Relaxed structures: CaPt3Si

In CaPt3Si, every Pt atom was replaced by Cu, Ag or Au. Each began in the structure of CaPt3Si, and the atoms and the lattice relaxed within its symmetry.

CaPt3Si (I4mm), relaxed in LDA (VASP):
{"group": "I4mm", "cell": {"a": 3.989, "c": 10.796}, "sites": [["Ca", "2a", 0, 0, 0.9985], ["Pt", "2a", 0, 0, 0.5753], ["Pt", "4b", 0, 0.5, 0.2496], ["Si", "2a", 0, 0, 0.3678]]}

CaPt3Si (I4mm), relaxed in r2SCAN+SOC (our DFT code):
{"group": "I4mm", "cell": {"a": 4.044, "c": 10.83}, "sites": [["Ca", "2a", 0, 0, 0.9973], ["Pt", "2a", 0, 0, 0.575], ["Pt", "4b", 0, 0.5, 0.2507], ["Si", "2a", 0, 0, 0.3671]]}

CaPt3Si (I4mm), relaxed in mBEEF (VASP):
{"group": "I4mm", "cell": {"a": 4.038, "c": 10.687}, "sites": [["Ca", "2a", 0, 0, 0.9978], ["Pt", "2a", 0, 0, 0.5763], ["Pt", "4b", 0, 0.5, 0.2503], ["Si", "2a", 0, 0, 0.366]]}

CaPt3Si (I4mm), relaxed in HISS (our DFT code):
{"group": "I4mm", "cell": {"a": 4.045, "c": 10.78}, "sites": [["Ca", "2a", 0, 0, 0.9983], ["Pt", "2a", 0, 0, 0.5726], ["Pt", "4b", 0, 0.5, 0.2523], ["Si", "2a", 0, 0, 0.3652]]}

CaCu3Si (I4mm), relaxed in PBEsol (our DFT code) (doubtful: two programs disagree under PBEsol):
{"group": "I4mm", "cell": {"a": 4.122, "c": 9.341}, "sites": [["Ca", "2a", 0, 0, 0.9903], ["Cu", "2a", 0, 0, 0.6038], ["Cu", "4b", 0, 0.5, 0.2444], ["Si", "2a", 0, 0, 0.358]]}

CaCu3Si (I4mm), relaxed in LDA (VASP):
{"group": "I4mm", "cell": {"a": 4.114, "c": 9.096}, "sites": [["Ca", "2a", 0, 0, 0.9901], ["Cu", "2a", 0, 0, 0.6061], ["Cu", "4b", 0, 0.5, 0.244], ["Si", "2a", 0, 0, 0.3565]]}

CaCu3Si (I4mm), relaxed in r2SCAN+SOC (our DFT code):
{"group": "I4mm", "cell": {"a": 4.199, "c": 9.181}, "sites": [["Ca", "2a", 0, 0, 0.9902], ["Cu", "2a", 0, 0, 0.6059], ["Cu", "4b", 0, 0.5, 0.2453], ["Si", "2a", 0, 0, 0.3542]]}

CaCu3Si (I4mm), relaxed in mBEEF (VASP):
{"group": "I4mm", "cell": {"a": 4.228, "c": 9.17}, "sites": [["Ca", "2a", 0, 0, 0.9896], ["Cu", "2a", 0, 0, 0.6081], ["Cu", "4b", 0, 0.5, 0.2449], ["Si", "2a", 0, 0, 0.3534]]}

CaCu3Si (I4mm), relaxed in HISS (our DFT code):
{"group": "I4mm", "cell": {"a": 4.347, "c": 8.873}, "sites": [["Ca", "2a", 0, 0, 0.9893], ["Cu", "2a", 0, 0, 0.6064], ["Cu", "4b", 0, 0.5, 0.2502], ["Si", "2a", 0, 0, 0.3447]]}

CaCu3Si (I4mm), relaxed in HSE06 (our DFT code):
{"group": "I4mm", "cell": {"a": 4.34, "c": 8.915}, "sites": [["Ca", "2a", 0, 0, 0.9895], ["Cu", "2a", 0, 0, 0.6067], ["Cu", "4b", 0, 0.5, 0.2491], ["Si", "2a", 0, 0, 0.3464]]}

CaAg3Si (I4mm), relaxed in r2SCAN (our DFT code):
{"group": "I4mm", "cell": {"a": 4.304, "c": 11.077}, "sites": [["Ag", "2a", 0, 0, 0.5891], ["Ag", "4b", 0, 0.5, 0.2504], ["Ca", "2a", 0, 0, 0.9817], ["Si", "2a", 0, 0, 0.3691]]}

CaAg3Si (I4mm), relaxed in PBEsol (our DFT code):
{"group": "I4mm", "cell": {"a": 4.243, "c": 11.036}, "sites": [["Ag", "2a", 0, 0, 0.588], ["Ag", "4b", 0, 0.5, 0.2498], ["Ca", "2a", 0, 0, 0.9835], ["Si", "2a", 0, 0, 0.3697]]}

CaAg3Si (I4mm), relaxed in LDA (VASP):
{"group": "I4mm", "cell": {"a": 4.18, "c": 10.971}, "sites": [["Ag", "2a", 0, 0, 0.5881], ["Ag", "4b", 0, 0.5, 0.249], ["Ca", "2a", 0, 0, 0.9841], ["Si", "2a", 0, 0, 0.3705]]}

CaAg3Si (I4mm), relaxed in r2SCAN+SOC (our DFT code):
{"group": "I4mm", "cell": {"a": 4.3, "c": 11.082}, "sites": [["Ag", "2a", 0, 0, 0.5891], ["Ag", "4b", 0, 0.5, 0.2504], ["Ca", "2a", 0, 0, 0.9817], ["Si", "2a", 0, 0, 0.3693]]}

CaAu3Si (I4mm), relaxed in PBEsol (our DFT code):
{"group": "I4mm", "cell": {"a": 4.295, "c": 10.68}, "sites": [["Au", "2a", 0, 0, 0.5813], ["Au", "4b", 0, 0.5, 0.2526], ["Ca", "2a", 0, 0, 0.9917], ["Si", "2a", 0, 0, 0.3627]]}

CaAu3Si (I4mm), relaxed in LDA (VASP):
{"group": "I4mm", "cell": {"a": 4.249, "c": 10.646}, "sites": [["Au", "2a", 0, 0, 0.5816], ["Au", "4b", 0, 0.5, 0.252], ["Ca", "2a", 0, 0, 0.9915], ["Si", "2a", 0, 0, 0.3638]]}

CaAu3Si (I4mm), relaxed in r2SCAN+SOC (our DFT code):
{"group": "I4mm", "cell": {"a": 4.346, "c": 10.59}, "sites": [["Au", "2a", 0, 0, 0.5813], ["Au", "4b", 0, 0.5, 0.2534], ["Ca", "2a", 0, 0, 0.9922], ["Si", "2a", 0, 0, 0.3605]]}

CaAu3Si (I4mm), relaxed in mBEEF (VASP):
{"group": "I4mm", "cell": {"a": 4.395, "c": 10.294}, "sites": [["Au", "2a", 0, 0, 0.5822], ["Au", "4b", 0, 0.5, 0.2542], ["Ca", "2a", 0, 0, 0.9949], ["Si", "2a", 0, 0, 0.3553]]}

CaAu3Si (I4mm), relaxed in HISS (our DFT code) (doubtful: it relaxed to a cell whose proportions differ from the given one's by over 8%):
{"group": "I4mm", "cell": {"a": 4.548, "c": 9.925}, "sites": [["Au", "2a", 0, 0, 0.5841], ["Au", "4b", 0, 0.5, 0.2571], ["Ca", "2a", 0, 0, 0.9957], ["Si", "2a", 0, 0, 0.3467]]}

CaAu3Si (I4mm), relaxed in HSE06 (our DFT code) (doubtful: it relaxed to a cell whose proportions differ from the given one's by over 8%):
{"group": "I4mm", "cell": {"a": 4.553, "c": 9.932}, "sites": [["Au", "2a", 0, 0, 0.5845], ["Au", "4b", 0, 0.5, 0.2568], ["Ca", "2a", 0, 0, 0.9957], ["Si", "2a", 0, 0, 0.3471]]}

CaCu3Si (I4mm), held on the lattice of CaPt3Si, relaxed in r2SCAN (our DFT code):
{"group": "I4mm", "cell": {"a": 4.053, "c": 10.827}, "sites": [["Ca", "2a", 0, 0, 0.9887], ["Cu", "2a", 0, 0, 0.5972], ["Cu", "4b", 0, 0.5, 0.2458], ["Si", "2a", 0, 0, 0.3634]]}

CaCu3Si (I4mm), held on the lattice of CaPt3Si, relaxed in PBEsol (our DFT code):
{"group": "I4mm", "cell": {"a": 4.018, "c": 10.822}, "sites": [["Ca", "2a", 0, 0, 0.9894], ["Cu", "2a", 0, 0, 0.5958], ["Cu", "4b", 0, 0.5, 0.2451], ["Si", "2a", 0, 0, 0.3654]]}

CaCu3Si (I4mm), held on the lattice of CaPt3Si, relaxed in LDA (VASP):
{"group": "I4mm", "cell": {"a": 3.989, "c": 10.797}, "sites": [["Ca", "2a", 0, 0, 0.9902], ["Cu", "2a", 0, 0, 0.5967], ["Cu", "4b", 0, 0.5, 0.2444], ["Si", "2a", 0, 0, 0.3651]]}

CaCu3Si (I4mm), held on the lattice of CaPt3Si, relaxed in r2SCAN+SOC (our DFT code):
{"group": "I4mm", "cell": {"a": 4.044, "c": 10.83}, "sites": [["Ca", "2a", 0, 0, 0.9889], ["Cu", "2a", 0, 0, 0.5969], ["Cu", "4b", 0, 0.5, 0.2456], ["Si", "2a", 0, 0, 0.3638]]}

CaCu3Si (I4mm), held on the lattice of CaPt3Si, relaxed in mBEEF (VASP):
{"group": "I4mm", "cell": {"a": 4.037, "c": 10.687}, "sites": [["Ca", "2a", 0, 0, 0.9909], ["Cu", "2a", 0, 0, 0.5962], ["Cu", "4b", 0, 0.5, 0.2453], ["Si", "2a", 0, 0, 0.3631]]}

CaCu3Si (I4mm), held on the lattice of CaPt3Si, relaxed in HISS (our DFT code):
{"group": "I4mm", "cell": {"a": 4.045, "c": 10.781}, "sites": [["Ca", "2a", 0, 0, 0.9816], ["Cu", "2a", 0, 0, 0.5946], ["Cu", "4b", 0, 0.5, 0.2498], ["Si", "2a", 0, 0, 0.365]]}

CaCu3Si (I4mm), held on the lattice of CaPt3Si, relaxed in HSE06 (our DFT code):
{"group": "I4mm", "cell": {"a": 4.053, "c": 10.81}, "sites": [["Ca", "2a", 0, 0, 0.983], ["Cu", "2a", 0, 0, 0.5948], ["Cu", "4b", 0, 0.5, 0.2487], ["Si", "2a", 0, 0, 0.3656]]}
